Relaxed point defects in TaFeSi2 (Pbam)

Each is one defect in a periodic cell, named by the atoms that it adds and removes. Nearby atoms may have rearranged, and its site needn't be the most stable one. Unless it was free, the lattice is the bulk crystal's, which may come from another functional.

One interstitial N atom (Fe12NSi24Ta12), relaxed in r2SCAN with the lattice free:
49
Lattice="0 0 7.5707 8.5907 0.0035 15.1414 0.004 9.6033 0" pbc="T T T"
Fe 0.806 7.133 1.879
Fe 0.013 9.576 1.874
Si 1.403 1.721 2.619
Si 0.395 5.96 3.78
Si 1.052 8.594 3.78
Si 1.403 1.721 4.941
Ta 1.489 4.313 5.74
Fe 0.806 7.133 5.681
Ta 2.855 9.121 5.711
Fe 0.013 9.576 5.687
Si 3.94 1.125 7.565
Ta 1.472 1.727 7.565
Si 3.28 3.767 7.565
Si 0.358 5.916 7.565
Ta 2.858 6.516 7.565
Si 1.062 8.581 7.565
Ta 1.489 4.313 9.391
Fe 4.305 4.79 9.412
Ta 2.855 9.121 9.42
Fe 3.55 2.337 9.463
Fe 5.098 7.228 9.455
Si 5.692 3.093 10.175
Si 2.934 6.514 10.186
N 5.724 0.414 11.351
Si 3.959 1.2 11.351
Si 3.314 3.807 11.351
Si 5.297 5.742 11.351
Si 4.75 8.375 11.351
Si 5.692 3.093 12.527
Si 2.934 6.514 12.516
Fe 3.55 2.337 13.239
Fe 5.098 7.228 13.247
Fe 4.305 4.79 13.29
Ta 7.14 5.244 13.306
Ta 5.796 0.447 13.436
Si 7.635 1.011 15.136
Ta 5.766 3.031 15.136
Si 8.265 3.64 15.136
Si 5.354 5.793 15.136
Ta 7.163 7.856 15.136
Si 4.634 8.42 15.136
Ta 5.796 0.447 16.837
Fe 7.815 2.428 17.045
Ta 7.14 5.244 16.966
Si 7.248 7.808 17.747
Si 7.593 0.977 18.922
Si 8.243 3.634 18.922
Si 7.248 7.808 20.096
Fe 7.815 2.428 20.798
